Relaxed structures: Pnma PbBr2(001) on F-43m GaAs(111)A

3 cells of PbBr2(001) on 8 of GaAs(111)A, with [100] along [10-1]; the film is strained by −0.3% and −2.5% in the plane and +1.8% along its normal. The learned potential PET-MAD placed the film on the substrate, for up to three pairs of terminations. DFT then relaxed up to 6 Å on each side of the interface, with the rest of the substrate held and the rest of the film rigid, and the same atoms of each slab alone.

The interface (56 As, 48 Br, 56 Ga and 24 Pb atoms), relaxed in r2SCAN+rVV10:
184
Lattice="7.9899 0 0 0 13.8389 0 0 0 56" pbc="T T F"
Ga 0 0.002 7.115
Ga 3.995 6.921 7.115
As 4 2.304 7.982
As 0.005 9.223 7.982
As 0.001 2.205 8.405
As 2.091 5.816 8.402
As 5.91 5.815 8.397
As 3.996 9.124 8.405
As 1.915 12.734 8.397
As 6.086 12.735 8.402
Ga 3.998 0.146 9.064
Ga 2.131 3.382 9.058
Ga 5.864 3.388 9.063
Ga 0.003 7.066 9.064
Ga 1.869 10.307 9.063
Ga 6.126 10.302 9.058
Ga 0.01 0 9.625
Ga 4.005 6.919 9.625
As 1.994 3.462 11.587
As 5.997 3.462 11.591
As 0.002 6.913 11.591
As 2.002 10.381 11.591
As 5.989 10.381 11.587
As 3.997 13.833 11.591
As 0.001 0.001 11.926
As 3.996 6.92 11.926
Ga 1.998 1.153 12.48
Ga 5.992 1.153 12.48
Ga 0 4.613 12.48
Ga 3.995 4.613 12.48
Ga 1.998 8.073 12.48
Ga 5.992 8.073 12.48
Ga 0 11.532 12.48
Ga 3.995 11.532 12.48
As 1.998 1.153 14.926
As 5.992 1.153 14.926
As 0 4.613 14.926
As 3.995 4.613 14.926
As 1.998 8.073 14.926
As 5.992 8.073 14.926
As 0 11.532 14.926
As 3.995 11.532 14.926
Ga 0 2.307 15.742
Ga 3.995 2.307 15.742
Ga 1.998 5.766 15.742
Ga 5.992 5.766 15.742
Ga 0 9.226 15.742
Ga 3.995 9.226 15.742
Ga 1.998 12.686 15.742
Ga 5.992 12.686 15.742
As 0 2.307 18.188
As 3.995 2.307 18.188
As 1.998 5.766 18.188
As 5.992 5.766 18.188
As 0 9.226 18.188
As 3.995 9.226 18.188
As 1.998 12.686 18.188
As 5.992 12.686 18.188
Ga 0 0 19.003
Ga 3.995 0 19.003
Ga 1.998 3.46 19.003
Ga 5.992 3.46 19.003
Ga 0 6.919 19.003
Ga 3.995 6.919 19.003
Ga 1.998 10.379 19.003
Ga 5.992 10.379 19.003
As 0 0 21.45
As 3.995 0 21.45
As 1.998 3.46 21.45
As 5.992 3.46 21.45
As 0 6.919 21.45
As 3.995 6.919 21.45
As 1.998 10.379 21.45
As 5.992 10.379 21.45
Ga 1.998 1.153 22.265
Ga 5.992 1.153 22.265
Ga 0 4.613 22.265
Ga 3.995 4.613 22.265
Ga 1.998 8.073 22.265
Ga 5.992 8.073 22.265
Ga 0 11.532 22.265
Ga 3.995 11.532 22.265
As 5.98 1.131 24.693
As 1.991 1.189 24.691
As 4.027 4.63 24.707
As 7.982 4.632 24.723
As 1.998 8.035 24.721
As 5.964 8.096 24.727
As 0.026 11.527 24.71
As 3.988 11.52 24.729
Ga 4.004 2.319 25.491
Ga 7.957 2.309 25.483
Ga 0.007 9.211 25.523
Ga 2.005 12.738 25.502
Ga 6.011 12.667 25.504
Ga 2.02 5.718 25.598
Ga 6 5.803 25.611
Ga 3.951 9.217 25.626
As 7.939 2.219 27.948
As 1.928 12.829 27.942
As 4.014 2.303 27.956
As 2.335 5.86 28.035
As 0.015 9.207 28.043
As 6.109 12.667 27.974
As 5.777 6.005 28.12
As 3.899 8.906 28.092
Ga 6.032 3.642 28.2
Ga 0.105 6.72 28.222
Ga 5.809 10.303 28.216
Ga 1.933 3.52 28.443
Ga 2.115 10.489 28.49
Ga 4.055 13.765 28.604
Pb 7.988 13.833 29.791
Br 1.772 2.677 30.928
Br 1.759 11.152 30.973
Br 4.407 0.018 31.078
Br 1.469 7.005 31.154
Br 4.522 4.756 31.562
Br 4.548 9.155 31.68
Pb 7.592 4.549 31.982
Pb 7.625 9.318 32.033
Br 6.754 2.082 33.216
Br 6.78 11.854 33.231
Pb 3.511 6.932 33.31
Pb 3.691 2.353 33.426
Br 6.669 6.902 33.547
Pb 3.767 11.553 33.506
Br 1.908 0.03 33.883
Br 1.501 4.541 34.22
Br 1.497 9.326 34.279
Br 5.677 9.327 35.847
Br 5.673 0.023 35.898
Br 5.678 4.556 35.872
Pb 7.718 2.33 36.489
Pb 7.718 6.943 36.489
Pb 7.718 11.556 36.489
Br 2.975 2.329 36.597
Br 2.975 6.942 36.597
Br 2.975 11.555 36.597
Br 0.704 0.021 38.174
Br 0.704 4.634 38.174
Br 0.704 9.247 38.174
Pb 3.959 0.023 38.279
Pb 3.959 4.636 38.279
Pb 3.959 9.248 38.279
Br 5.979 2.33 38.953
Br 5.979 6.943 38.953
Br 5.979 11.556 38.953
Br 1.987 2.331 40.693
Br 1.987 6.944 40.693
Br 1.987 11.557 40.693
Pb 7.956 0.02 41.363
Pb 7.956 4.633 41.363
Pb 7.956 9.246 41.363
Br 4.698 0.021 41.471
Br 4.698 4.634 41.471
Br 4.698 9.247 41.471
Br 6.967 2.331 43.046
Br 6.967 6.944 43.046
Br 6.967 11.557 43.046
Pb 3.723 2.328 43.157
Pb 3.723 6.941 43.157
Pb 3.723 11.554 43.157
Br 1.7 0.02 43.824
Br 1.7 4.633 43.824
Br 1.7 9.246 43.824
Br 5.666 0.022 45.617
Br 5.666 4.635 45.617
Br 5.666 9.248 45.617
Br 2.826 2.328 46.33
Br 2.826 6.941 46.33
Br 2.826 11.554 46.33
Pb 7.683 2.331 46.57
Pb 7.683 6.944 46.57
Pb 7.683 11.557 46.57
Pb 3.917 0.026 47.895
Pb 3.917 4.639 47.895
Pb 3.917 9.252 47.895
Br 0.632 0.02 48.246
Br 0.632 4.633 48.246
Br 0.632 9.246 48.246
Br 5.709 2.33 48.846
Br 5.709 6.942 48.846
Br 5.709 11.555 48.846

The strained slab of Pnma PbBr2(001) alone (48 Br and 24 Pb atoms), relaxed in r2SCAN+rVV10:
72
Lattice="7.9899 0 0 0 13.8389 0 0 0 32" pbc="T T F"
Br 3.266 0.405 6.983
Br 3.266 5.018 6.983
Br 3.266 9.631 6.983
Br 6.183 2.711 7.593
Br 6.183 7.324 7.593
Br 6.183 11.937 7.593
Pb 1.475 2.715 7.942
Pb 1.475 7.328 7.942
Pb 1.475 11.941 7.942
Pb 5.245 0.407 9.265
Pb 5.245 5.02 9.265
Pb 5.245 9.633 9.265
Br 0.385 0.406 9.497
Br 0.385 5.018 9.497
Br 0.385 9.631 9.497
Br 3.231 2.712 10.22
Br 3.231 7.324 10.22
Br 3.231 11.938 10.22
Br 7.358 2.712 12.04
Br 7.358 7.325 12.04
Br 7.358 11.938 12.04
Pb 1.371 0.405 12.66
Pb 1.371 5.018 12.66
Pb 1.371 9.631 12.66
Br 4.617 0.405 12.768
Br 4.617 5.018 12.768
Br 4.617 9.631 12.768
Br 2.346 2.71 14.345
Br 2.346 7.323 14.345
Br 2.346 11.936 14.345
Pb 5.602 2.711 14.45
Pb 5.602 7.324 14.45
Pb 5.602 11.937 14.45
Br 7.621 0.406 15.124
Br 7.621 5.019 15.124
Br 7.621 9.632 15.124
Br 3.63 0.406 16.863
Br 3.63 5.019 16.863
Br 3.63 9.632 16.863
Pb 1.608 2.708 17.534
Pb 1.608 7.321 17.534
Pb 1.608 11.934 17.534
Br 6.341 2.709 17.641
Br 6.341 7.322 17.641
Br 6.341 11.935 17.641
Br 0.62 0.407 19.217
Br 0.62 5.02 19.217
Br 0.62 9.633 19.217
Pb 5.365 0.403 19.327
Pb 5.365 5.016 19.327
Pb 5.365 9.629 19.327
Br 3.342 2.708 19.995
Br 3.342 7.321 19.995
Br 3.342 11.934 19.995
Br 7.309 2.711 21.788
Br 7.309 7.324 21.788
Br 7.309 11.937 21.788
Br 4.469 0.404 22.501
Br 4.469 5.017 22.501
Br 4.469 9.63 22.501
Pb 1.335 0.407 22.741
Pb 1.335 5.02 22.741
Pb 1.335 9.633 22.741
Pb 5.56 2.714 24.066
Pb 5.56 7.327 24.066
Pb 5.56 11.94 24.066
Br 2.274 2.709 24.417
Br 2.274 7.322 24.417
Br 2.274 11.935 24.417
Br 7.352 0.405 25.017
Br 7.352 5.018 25.017
Br 7.352 9.631 25.017

The interface (56 As, 48 Br, 56 Ga and 24 Pb atoms), relaxed in r2SCAN+rVV10:
184
Lattice="7.9899 0 0 0 13.8389 0 0 0 56" pbc="T T F"
As 4.051 2.331 7.002
As 7.944 2.33 7.004
As 5.997 5.704 6.999
As 3.949 9.249 7.004
As 0.056 9.25 7.002
As 2.002 12.624 6.999
Ga 0.418 0.232 8.1
Ga 3.59 0.231 8.097
Ga 2.004 2.982 8.097
Ga 5.997 3.459 8.079
Ga 4.413 7.151 8.1
Ga 7.585 7.151 8.097
Ga 5.999 9.901 8.097
Ga 2.002 10.379 8.079
As 2 3.481 10.507
As 5.994 3.458 10.533
As 0.018 6.909 10.51
As 3.98 6.908 10.51
As 1.999 10.378 10.533
As 5.995 10.4 10.507
As 4.013 13.829 10.51
As 7.974 13.827 10.51
Ga 1.998 1.155 11.335
Ga 5.993 1.17 11.331
Ga 4.011 4.605 11.332
Ga 7.975 4.605 11.331
Ga 1.998 8.089 11.331
Ga 5.993 8.075 11.335
Ga 0.016 11.524 11.332
Ga 3.98 11.525 11.331
As 1.998 1.153 13.788
As 5.992 1.153 13.788
As 0 4.613 13.788
As 3.995 4.613 13.788
As 1.998 8.073 13.788
As 5.992 8.073 13.788
As 0 11.532 13.788
As 3.995 11.532 13.788
Ga 0 2.307 14.604
Ga 3.995 2.307 14.604
Ga 1.998 5.766 14.604
Ga 5.992 5.766 14.604
Ga 0 9.226 14.604
Ga 3.995 9.226 14.604
Ga 1.998 12.686 14.604
Ga 5.992 12.686 14.604
As 0 2.307 17.05
As 3.995 2.307 17.05
As 1.998 5.766 17.05
As 5.992 5.766 17.05
As 0 9.226 17.05
As 3.995 9.226 17.05
As 1.998 12.686 17.05
As 5.992 12.686 17.05
Ga 0 0 17.866
Ga 3.995 0 17.866
Ga 1.998 3.46 17.866
Ga 5.992 3.46 17.866
Ga 0 6.919 17.866
Ga 3.995 6.919 17.866
Ga 1.998 10.379 17.866
Ga 5.992 10.379 17.866
As 0 0 20.312
As 3.995 0 20.312
As 1.998 3.46 20.312
As 5.992 3.46 20.312
As 0 6.919 20.312
As 3.995 6.919 20.312
As 1.998 10.379 20.312
As 5.992 10.379 20.312
Ga 1.998 1.153 21.128
Ga 5.992 1.153 21.128
Ga 0 4.613 21.128
Ga 3.995 4.613 21.128
Ga 1.998 8.073 21.128
Ga 5.992 8.073 21.128
Ga 0 11.532 21.128
Ga 3.995 11.532 21.128
As 1.998 1.153 23.574
As 5.992 1.153 23.574
As 0 4.613 23.574
As 3.995 4.613 23.574
As 1.998 8.073 23.574
As 5.992 8.073 23.574
As 0 11.532 23.574
As 3.995 11.532 23.574
Ga 3.989 2.312 24.398
Ga 7.986 2.303 24.415
Ga 2.004 5.757 24.448
Ga 5.978 5.769 24.4
Ga 0.001 9.223 24.369
Ga 4 9.223 24.351
Ga 2.002 12.688 24.4
Ga 5.999 12.695 24.372
As 0.014 9.207 26.809
As 4.03 9.208 26.78
As 6.067 12.721 26.81
As 0.069 2.299 26.876
As 3.841 2.371 26.86
As 2.026 5.677 26.917
As 5.907 5.808 26.881
As 1.987 12.737 26.852
Ga 5.973 3.41 27.211
Ga 2.041 10.397 27.45
Ga 4.053 0.038 27.483
Ga 0.02 6.867 27.526
Ga 6.01 10.407 27.518
Ga 0.006 0.018 27.844
Ga 3.899 6.987 27.813
Ga 1.907 3.471 28.175
Br 2.169 9.996 29.84
Br 4.248 0.357 29.931
Br 7.742 6.631 29.923
Br 6.176 10.665 29.88
As 0.484 13.805 30.169
As 3.8 7.334 30.266
Br 4.439 5.064 30.771
Pb 1.787 2.448 30.92
Br 6.888 2.971 31.312
Pb 2.339 12.285 31.767
Pb 6.493 0.179 32.142
Pb 5.87 8.565 32.063
Pb 1.634 7.42 32.25
Br 4.93 10.96 33.13
Br 0.859 10.258 33.255
Br 1.184 4.818 33.4
Br 1.078 0.462 33.569
Br 4.117 2.398 33.656
Pb 5.845 4.511 33.861
Br 3.977 7.283 33.959
Br 7.425 7.294 35.811
Br 7.348 2.787 35.894
Br 7.4 11.973 36.051
Pb 1.36 0.415 36.628
Pb 1.36 5.028 36.628
Pb 1.36 9.641 36.628
Br 4.607 0.414 36.736
Br 4.607 5.027 36.736
Br 4.607 9.64 36.736
Br 2.335 2.719 38.313
Br 2.335 7.332 38.313
Br 2.335 11.945 38.313
Pb 5.591 2.72 38.418
Pb 5.591 7.333 38.418
Pb 5.591 11.946 38.418
Br 7.611 0.415 39.092
Br 7.611 5.028 39.092
Br 7.611 9.641 39.092
Br 3.619 0.416 40.832
Br 3.619 5.029 40.832
Br 3.619 9.642 40.832
Pb 1.598 2.718 41.502
Pb 1.598 7.331 41.502
Pb 1.598 11.944 41.502
Br 6.33 2.719 41.61
Br 6.33 7.332 41.61
Br 6.33 11.945 41.61
Br 0.609 0.416 43.185
Br 0.609 5.029 43.185
Br 0.609 9.642 43.185
Pb 5.354 0.413 43.296
Pb 5.354 5.026 43.296
Pb 5.354 9.639 43.296
Br 3.331 2.718 43.963
Br 3.331 7.331 43.963
Br 3.331 11.944 43.963
Br 7.298 2.72 45.756
Br 7.298 7.333 45.756
Br 7.298 11.946 45.756
Br 4.458 0.413 46.469
Br 4.458 5.026 46.469
Br 4.458 9.639 46.469
Pb 1.325 0.416 46.709
Pb 1.325 5.029 46.709
Pb 1.325 9.642 46.709
Pb 5.549 2.724 48.034
Pb 5.549 7.337 48.034
Pb 5.549 11.95 48.034
Br 2.263 2.718 48.385
Br 2.263 7.331 48.385
Br 2.263 11.944 48.385
Br 7.341 0.414 48.985
Br 7.341 5.027 48.985
Br 7.341 9.64 48.985
